Relaxed structures: Cmcm YBO3(100) on P42/mnm MgF2(110)

1 cell of YBO3(100) on 3 of MgF2(110), with [010] along [1-10]; the film is strained by +3.0% and −0.5% in the plane and −1.1% along its normal. The learned potential PET-MAD placed the film on the substrate, for up to three pairs of terminations. DFT then relaxed up to 6 Å on each side of the interface, with the rest of the substrate held and the rest of the film rigid, and the same atoms of each slab alone.

The interface (24 B, 72 F, 36 Mg, 72 O and 24 Y atoms), relaxed in r2SCAN+rVV10:
228
Lattice="0 6.4861 0 -9.08 0 0 0 0 56" pbc="T T F"
F -6.056 0.006 7.474
F -3.029 0.006 7.474
F -0.003 0.006 7.474
Mg -7.568 0.001 8.625
Mg -4.542 0.001 8.625
Mg -1.515 0.001 8.625
F -7.565 2.018 8.673
F -4.538 2.018 8.673
F -1.512 2.018 8.673
F -7.565 4.469 8.662
F -4.538 4.469 8.662
F -1.511 4.469 8.662
Mg -9.078 3.244 8.88
Mg -6.052 3.244 8.88
Mg -3.025 3.244 8.88
F -6.055 6.482 10.031
F -3.029 6.482 10.031
F -0.002 6.482 10.031
F -6.053 3.248 10.787
F -3.027 3.248 10.787
F 0 3.248 10.787
Mg -6.053 0 12.004
Mg -3.026 0 12.004
Mg 0 0 12.004
F -7.566 1.288 12.037
F -4.54 1.288 12.037
F -1.513 1.288 12.037
F -7.566 5.201 12.042
F -4.539 5.201 12.042
F -1.513 5.201 12.042
Mg -7.567 3.245 12.084
Mg -4.54 3.245 12.084
Mg -1.513 3.245 12.084
F -6.053 3.243 13.335
F -3.027 3.243 13.335
F 0 3.243 13.335
F -6.053 0 14.018
F -3.027 0 14.018
F 0 0 14.018
Mg -7.567 0 15.298
Mg -4.54 0 15.298
Mg -1.513 0 15.298
F -7.567 1.963 15.298
F -4.54 1.963 15.298
F -1.513 1.963 15.298
Mg -6.053 3.243 15.298
Mg -3.027 3.243 15.298
Mg 0 3.243 15.298
F -7.567 4.523 15.298
F -4.54 4.523 15.298
F -1.513 4.523 15.298
F -6.053 0 16.578
F -3.027 0 16.578
F 0 0 16.578
F -6.053 3.243 17.262
F -3.027 3.243 17.262
F 0 3.243 17.262
Mg -6.053 0 18.541
Mg -3.027 0 18.541
Mg 0 0 18.541
F -7.567 1.28 18.541
F -4.54 1.28 18.541
F -1.513 1.28 18.541
Mg -7.567 3.243 18.541
Mg -4.54 3.243 18.541
Mg -1.513 3.243 18.541
F -7.567 5.206 18.541
F -4.54 5.206 18.541
F -1.513 5.206 18.541
F -6.053 3.243 19.821
F -3.027 3.243 19.821
F 0 3.243 19.821
F -6.053 0 20.505
F -3.027 0 20.505
F 0 0 20.505
Mg -3.025 3.25 21.733
F -7.566 1.961 21.813
F -4.532 1.962 21.798
F -1.519 1.961 21.797
Mg -9.079 3.242 21.759
Mg -6.054 3.242 21.758
F -7.566 4.521 21.786
F -4.543 4.522 21.761
F -1.509 4.522 21.76
Mg -4.569 6.483 21.806
Mg -1.483 6.483 21.806
Mg -7.566 6.48 21.912
F -3.025 6.427 23.082
F -6.022 6.481 23.169
F -0.03 6.481 23.169
F -6.036 3.287 23.708
F -3.023 3.303 23.664
F -0.015 3.288 23.709
Mg -4.513 3.244 24.936
Mg -1.538 3.245 24.942
Mg -3.024 0.042 24.985
Mg -7.564 3.307 24.95
F -4.524 1.286 25.101
F -1.523 1.286 25.102
F -7.565 5.266 25.142
F -7.564 1.337 25.234
F -4.533 5.288 25.361
F -1.515 5.289 25.372
Mg -9.048 0.067 25.526
Mg -6.079 0.065 25.521
F -3.028 3.443 26.126
F -6.046 3.292 26.188
F 0 3.292 26.189
O -8.831 6.192 27.587
O -6.285 6.189 27.58
O -4.301 1.95 27.963
O -1.732 1.951 27.957
Y -5.239 4.039 28.076
Y -0.793 4.039 28.081
B -7.555 5.901 28.238
B -3.016 2.257 28.514
O -7.557 4.404 28.507
O -3.016 3.813 28.644
O -7.552 0.11 29.615
Y -5.286 0.888 29.687
Y -0.741 0.884 29.676
O -8.844 2.941 29.81
O -6.268 2.943 29.81
B -7.556 3.653 29.792
O -4.312 5.351 29.815
O -1.72 5.35 29.817
O -3.011 1.63 29.884
B -3.016 4.647 29.853
O -7.557 4.529 30.981
O -3.018 3.816 31.071
B -7.555 6.032 31.055
B -3.016 2.292 31.199
Y -5.289 4.162 31.711
Y -0.745 4.161 31.715
O -8.811 6.408 31.674
O -6.3 6.405 31.677
O -4.293 1.973 31.805
O -1.742 1.979 31.812
O -8.819 3.124 33.403
O -6.287 3.147 33.409
O -4.282 5.184 33.408
O -1.751 5.205 33.404
Y -5.285 0.921 33.479
Y -0.743 0.923 33.474
B -7.552 2.778 34.024
B -3.017 5.555 34.024
O -3.017 0.562 34.145
O -7.552 1.284 34.147
B -7.558 0.434 35.377
B -3.011 1.411 35.377
O -4.298 2.117 35.376
O -1.726 2.125 35.377
O -7.557 3.417 35.377
Y -5.283 4.164 35.377
Y -0.746 4.165 35.376
O -3.015 4.916 35.377
O -8.845 6.207 35.377
O -6.275 6.208 35.376
O -3.018 0.562 36.608
O -7.551 1.283 36.608
B -7.551 2.777 36.73
B -3.018 5.555 36.73
Y -5.286 0.92 37.276
Y -0.743 0.923 37.279
O -6.288 3.149 37.344
O -4.282 5.183 37.345
O -1.751 5.205 37.349
O -8.819 3.123 37.35
O -4.282 1.941 39.003
O -1.751 1.961 38.999
O -8.819 6.367 38.998
O -6.287 6.39 39.004
Y -5.285 4.164 39.074
Y -0.743 4.166 39.069
B -3.017 2.312 39.618
B -7.552 6.021 39.619
O -3.017 3.805 39.74
O -7.552 4.527 39.742
O -7.557 0.174 40.972
Y -5.283 0.921 40.972
Y -0.746 0.922 40.971
O -3.015 1.673 40.971
O -8.845 2.964 40.972
O -6.275 2.965 40.971
B -7.558 3.677 40.972
B -3.011 4.654 40.971
O -4.298 5.36 40.971
O -1.726 5.368 40.971
O -3.018 3.805 42.202
O -7.551 4.526 42.203
B -3.018 2.312 42.325
B -7.551 6.02 42.325
O -4.282 1.94 42.939
O -1.751 1.962 42.943
Y -5.286 4.163 42.87
Y -0.743 4.166 42.874
O -8.819 6.367 42.945
O -6.288 6.392 42.938
Y -5.286 0.922 44.624
Y -0.745 0.923 44.619
O -8.817 3.129 44.603
O -6.293 3.128 44.602
O -4.278 5.199 44.603
O -1.755 5.2 44.603
B -7.554 2.791 45.225
B -3.016 5.54 45.225
O -3.016 0.573 45.348
O -7.557 1.27 45.349
B -7.555 0.397 46.529
B -3.014 1.446 46.529
O -4.314 2.134 46.533
O -1.716 2.133 46.529
O -8.854 6.195 46.531
O -6.257 6.196 46.529
O -7.553 3.385 46.603
O -3.016 4.946 46.604
Y -5.284 4.167 46.758
Y -0.745 4.164 46.756
O -3.014 0.711 47.83
O -7.553 1.133 47.832
B -7.555 2.704 47.965
B -3.015 5.628 47.966
Y -5.286 0.924 48.207
Y -0.744 0.92 48.205
O -8.856 2.959 48.519
O -6.257 2.961 48.523
O -4.316 5.373 48.521
O -1.716 5.368 48.522

The strained slab of Cmcm YBO3(100) alone (24 B, 72 O and 24 Y atoms), relaxed in r2SCAN+rVV10:
120
Lattice="0 6.4861 0 -9.08 0 0 0 0 34.56" pbc="T T F"
O -4.315 2.137 6.939
O -1.712 2.136 6.939
O -8.855 6.205 6.939
O -6.252 6.205 6.938
Y -5.283 4.171 7.25
Y -0.743 4.171 7.25
B -3.013 2.39 7.494
B -7.553 5.952 7.493
O -3.013 3.956 7.641
O -7.553 4.386 7.641
Y -5.283 0.928 8.716
Y -0.743 0.928 8.715
O -7.553 0.15 8.857
O -3.014 1.705 8.857
O -8.852 2.959 8.931
O -6.255 2.959 8.931
B -7.554 3.648 8.931
B -3.013 4.693 8.932
O -4.311 5.383 8.931
O -1.715 5.382 8.932
O -3.013 3.821 10.114
O -7.553 4.521 10.113
B -3.014 2.297 10.233
B -7.552 6.045 10.233
Y -5.283 4.171 10.83
Y -0.743 4.171 10.832
O -4.279 1.961 10.851
O -1.749 1.962 10.851
O -8.817 6.38 10.851
O -6.288 6.38 10.851
O -8.817 3.13 12.508
O -6.286 3.153 12.514
O -4.28 5.19 12.514
O -1.749 5.21 12.509
Y -5.284 0.926 12.585
Y -0.741 0.929 12.579
B -7.55 2.784 13.129
B -3.015 5.561 13.129
O -3.015 0.568 13.251
O -7.551 1.29 13.252
B -7.556 0.439 14.482
B -3.009 1.417 14.482
O -4.296 2.123 14.481
O -1.725 2.131 14.482
O -7.555 3.423 14.482
Y -5.282 4.17 14.483
Y -0.744 4.171 14.481
O -3.013 4.922 14.482
O -8.843 6.213 14.483
O -6.273 6.214 14.481
O -3.016 0.568 15.713
O -7.55 1.289 15.713
B -7.549 2.783 15.836
B -3.016 5.56 15.835
Y -5.284 0.926 16.381
Y -0.741 0.929 16.384
O -6.286 3.154 16.449
O -4.28 5.189 16.45
O -8.818 3.129 16.456
O -1.749 5.21 16.454
O -4.28 1.947 18.108
O -1.749 1.967 18.104
O -8.817 6.373 18.103
O -6.286 6.396 18.109
Y -5.284 4.169 18.179
Y -0.741 4.172 18.174
B -3.015 2.318 18.724
B -7.55 6.027 18.724
O -3.015 3.811 18.845
O -7.551 4.533 18.847
O -7.555 0.18 20.077
Y -5.282 0.927 20.077
Y -0.744 0.928 20.076
O -3.013 1.679 20.077
O -8.843 2.97 20.077
O -6.273 2.971 20.076
B -7.556 3.682 20.077
B -3.009 4.66 20.077
O -4.296 5.366 20.076
O -1.725 5.374 20.076
O -3.016 3.811 21.308
O -7.55 4.532 21.308
B -3.016 2.317 21.43
B -7.549 6.026 21.43
O -4.28 1.946 22.044
O -1.749 1.967 22.048
Y -5.284 4.169 21.976
Y -0.741 4.172 21.979
O -6.286 6.397 22.044
O -8.818 6.372 22.05
Y -5.284 0.928 23.729
Y -0.743 0.929 23.724
O -8.815 3.135 23.709
O -6.291 3.133 23.707
O -4.276 5.205 23.709
O -1.753 5.206 23.709
B -7.553 2.796 24.33
B -3.014 5.545 24.331
O -3.014 0.579 24.453
O -7.555 1.276 24.455
B -7.553 0.403 25.634
B -3.012 1.452 25.634
O -4.312 2.14 25.638
O -1.714 2.139 25.635
O -8.852 6.201 25.637
O -6.255 6.201 25.635
O -7.552 3.391 25.709
O -3.015 4.952 25.709
Y -5.282 4.173 25.863
Y -0.743 4.17 25.861
O -3.013 0.717 26.936
O -7.552 1.138 26.937
B -7.553 2.71 27.071
B -3.013 5.634 27.071
Y -5.284 0.93 27.312
Y -0.742 0.926 27.311
O -8.854 2.965 27.624
O -6.255 2.967 27.628
O -4.314 5.379 27.626
O -1.714 5.373 27.627
